Relaxed crystal structures

Ba2CdP2 (Ibam), relaxed in PBE:
{"group": "Ibam", "cell": {"a": 7.158, "b": 13.176, "c": 6.575}, "sites": [["Ba", "8j", 0.1769, 0.3594, 0], ["Cd", "4a", 0, 0, 0.25], ["P", "8j", 0.2197, 0.1109, 0]]}

La2CBr2 (Ibam), relaxed in PBE:
{"group": "Ibam", "cell": {"a": 7.809, "b": 11.783, "c": 6.446}, "sites": [["Br", "8j", 0.1183, 0.3564, 0], ["C", "4a", 0, 0, 0.25], ["La", "8j", 0.1796, 0.0909, 0]]}

La2Te2S (Ibam), relaxed in PBE:
{"group": "Ibam", "cell": {"a": 8.155, "b": 12.476, "c": 6.642}, "sites": [["Te", "8j", 0.1367, 0.3568, 0], ["S", "4a", 0, 0, 0.25], ["La", "8j", 0.2321, 0.1056, 0]]}

Sm2Te2S (Ibam), relaxed in PBE:
{"group": "Ibam", "cell": {"a": 8.098, "b": 11.914, "c": 6.473}, "sites": [["Te", "8j", 0.1287, 0.355, 0], ["S", "4a", 0, 0, 0.25], ["Sm", "8j", 0.2325, 0.1028, 0]]}

Ba2CaAs2 (Cmc21), relaxed in PBE:
{"group": "Cmc2_1", "cell": {"a": 4.778, "b": 18.108, "c": 8.403}, "sites": [["Ba", "4a", 0, 0.2967, 0.56], ["Ba", "4a", 0, 0.4551, 0.2173], ["Ca", "4a", 0, 0.0944, 0.3622], ["As", "4a", 0, 0.0568, 0.0165], ["As", "4a", 0, 0.3242, -0.0507]]}

Ba2MgAs2 (Cmc21), relaxed in PBE:
{"group": "Cmc2_1", "cell": {"a": 4.607, "b": 17.433, "c": 8.229}, "sites": [["Ba", "4a", 0, 0.2958, 0.545], ["Ba", "4a", 0, 0.4587, 0.2101], ["Mg", "4a", 0, 0.0927, 0.3549], ["As", "4a", 0, 0.0572, 0.0144], ["As", "4a", 0, 0.3316, -0.0717]]}
